Relaxed structures: P213 ZrOS(110) on F-43m BAs(110)

1 cell of ZrOS(110) on 3 of BAs(110), with [001] along [1-1-2]; the film is strained by +2.6% and +2.6% in the plane and −2.2% along its normal. The learned potential PET-MAD placed the film on the substrate, for up to three pairs of terminations. DFT then relaxed up to 6 Å on each side of the interface, with the rest of the substrate held and the rest of the film rigid, and the same atoms of each slab alone.

The interface (42 As, 42 B, 20 O, 20 S and 20 Zr atoms), relaxed in r2SCAN+rVV10:
144
Lattice="3.3803 4.7805 0 -6.7606 4.7805 0 0 0 56" pbc="T T F"
As -0.003 1.116 6.615
As -3.384 5.897 6.615
As -0.003 5.897 6.615
B -1.693 2.119 7.142
B -5.073 6.899 7.142
B -1.693 6.899 7.142
B -3.381 4.776 8.441
B -0.001 4.776 8.441
B -3.381 9.556 8.441
As -5.071 3.611 8.457
As -1.69 3.611 8.457
As 1.69 3.611 8.457
As 0.003 1.188 10.143
As -3.378 5.969 10.143
As 0.003 5.969 10.143
B -1.688 2.383 10.16
B -5.068 7.164 10.16
B -1.688 7.164 10.16
B 0 0 11.835
As -5.07 3.585 11.835
As -1.69 3.585 11.835
As 1.69 3.585 11.835
B -3.38 4.78 11.835
B 0 4.78 11.835
As 0 1.195 13.525
B -1.69 2.39 13.525
B 1.69 2.39 13.525
As -3.38 5.976 13.525
As 0 5.976 13.525
B -1.69 7.171 13.525
B 0 0 15.215
As -5.07 3.585 15.215
As -1.69 3.585 15.215
As 1.69 3.585 15.215
B -3.38 4.78 15.215
B 0 4.78 15.215
As 0 1.195 16.905
B -1.69 2.39 16.905
B 1.69 2.39 16.905
As -3.38 5.976 16.905
As 0 5.976 16.905
B -1.69 7.171 16.905
B 0 0 18.595
As -5.07 3.585 18.595
As -1.69 3.585 18.595
As 1.69 3.585 18.595
B -3.38 4.78 18.595
B 0 4.78 18.595
As 0 1.195 20.286
B -1.69 2.39 20.286
B 1.69 2.39 20.286
As -3.38 5.976 20.286
As 0 5.976 20.286
B -1.69 7.171 20.286
B 0 0 21.976
As -5.07 3.585 21.976
As -1.69 3.585 21.976
As 1.69 3.585 21.976
B -3.38 4.78 21.976
B 0 4.78 21.976
As 0 1.195 23.666
B -1.69 2.39 23.666
B 1.69 2.39 23.666
As -3.38 5.976 23.666
As 0 5.976 23.666
B -1.69 7.171 23.666
As 1.684 3.59 25.333
B -3.369 4.777 25.334
B -3.383 9.542 25.34
As -5.056 3.589 25.356
As -1.692 3.588 25.357
B -0.002 4.787 25.391
As -0.022 1.241 27.019
As -3.355 5.993 26.99
B -5.055 7.12 26.953
B -1.684 7.174 27.037
B -1.715 2.407 27.053
As 0.006 5.983 27.135
B -3.337 9.335 28.36
As 1.727 3.473 28.644
B -3.348 4.838 28.648
As -5.054 3.615 28.746
As -1.7 3.563 28.762
B 0.06 4.654 28.77
S -3.315 5.843 30.33
S 0.261 4.892 30.807
Zr 1.352 2.459 31.194
O -3.954 3.032 31.184
O -0.647 2.053 31.635
Zr -2.11 3.649 31.571
O -3.917 8.21 32.121
Zr -1.969 7.267 32.364
Zr 2.337 5.307 32.937
O -1.943 5.237 32.958
S -5.204 5.273 32.959
S -2.85 2.424 33.725
S 0.506 3.662 34.19
O -0.592 0.75 34.937
S -2.893 7.21 34.938
Zr -2.026 4.743 34.956
Zr -5.383 6.085 35.491
O -3.994 4.522 35.675
O -0.584 5.696 36.141
Zr 1.362 4.895 36.329
S -1.808 2.849 36.881
O 1.497 2.854 36.898
Zr -1.044 7.627 36.853
S -6.276 4.861 37.551
S -2.887 6.056 38.204
Zr 1.359 2.345 38.904
O -3.99 3.157 38.858
S 0.489 4.81 38.879
Zr -2.02 3.7 39.428
O -0.613 2.132 39.621
O -3.965 8.086 40.087
Zr -2.018 7.285 40.276
S -5.188 5.239 40.827
O -1.883 5.245 40.845
Zr 2.337 5.236 40.8
S -2.895 2.471 41.498
S 0.494 3.666 42.15
O -0.61 0.767 42.804
Zr -2.021 4.736 42.85
S -2.891 7.2 42.825
Zr -5.4 6.09 43.374
O -3.994 4.522 43.567
O -0.584 5.696 44.033
Zr 1.362 4.895 44.222
Zr -1.012 7.627 44.744
O 1.511 2.839 44.779
S -1.814 2.866 44.781
S -6.285 4.836 45.487
S -2.895 6.068 46.044
S 0.517 4.778 46.724
Zr 1.447 2.295 46.788
O -3.975 3.137 46.781
O -0.523 2.236 47.425
Zr -2.044 3.777 47.448
Zr -2.016 7.239 48.108
O -4.049 7.968 48.138
Zr 2.378 5.327 48.367
O -1.935 5.351 48.658
S -5.346 5.142 48.914
S -2.679 2.181 49.411

The strained slab of P213 ZrOS(110) alone (20 O, 20 S and 20 Zr atoms), relaxed in r2SCAN+rVV10:
60
Lattice="3.3803 4.7805 0 -6.7606 4.7805 0 0 0 33.6" pbc="T T F"
S -3.198 6.223 7.264
S 0.498 4.715 7.761
O -3.826 3.198 7.993
Zr 1.494 2.496 8.293
O -0.65 2.103 8.528
Zr -2.015 3.768 8.539
Zr -1.886 7.362 9.197
O -3.854 8.28 9.243
S -5.178 5.325 9.93
O -1.852 5.318 9.874
Zr 2.309 5.387 9.862
S -2.83 2.534 10.613
S 0.517 3.707 11.17
O -0.58 0.823 11.878
Zr -1.982 4.825 11.901
S -2.833 7.26 11.871
Zr -5.353 6.146 12.448
O -3.95 4.587 12.623
O -0.54 5.76 13.088
Zr 1.406 4.96 13.277
S -1.764 2.913 13.829
O 1.541 2.919 13.846
Zr -1 7.691 13.801
S -6.232 4.926 14.499
S -2.843 6.121 15.152
O -3.946 3.222 15.805
S 0.533 4.875 15.827
Zr 1.403 2.41 15.851
Zr -1.976 3.765 16.376
O -0.57 2.197 16.569
O -3.921 8.151 17.035
Zr -1.974 7.35 17.223
Zr 2.381 5.301 17.747
S -5.144 5.304 17.775
O -1.839 5.309 17.793
S -2.852 2.535 18.445
S 0.538 3.73 19.098
O -0.566 0.832 19.752
Zr -1.977 4.8 19.798
S -2.847 7.265 19.773
Zr -5.356 6.155 20.322
O -3.95 4.587 20.515
O -0.54 5.76 20.981
Zr 1.406 4.96 21.17
S -1.77 2.931 21.729
O 1.555 2.903 21.727
Zr -0.969 7.692 21.692
S -6.241 4.901 22.434
S -2.851 6.133 22.992
Zr 1.491 2.36 23.736
O -3.931 3.201 23.729
S 0.561 4.842 23.672
O -0.48 2.3 24.373
Zr -2.001 3.841 24.396
Zr -1.972 7.304 25.056
O -4.005 8.033 25.086
Zr 2.422 5.392 25.315
O -1.892 5.415 25.606
S -5.302 5.206 25.862
S -2.635 2.245 26.358
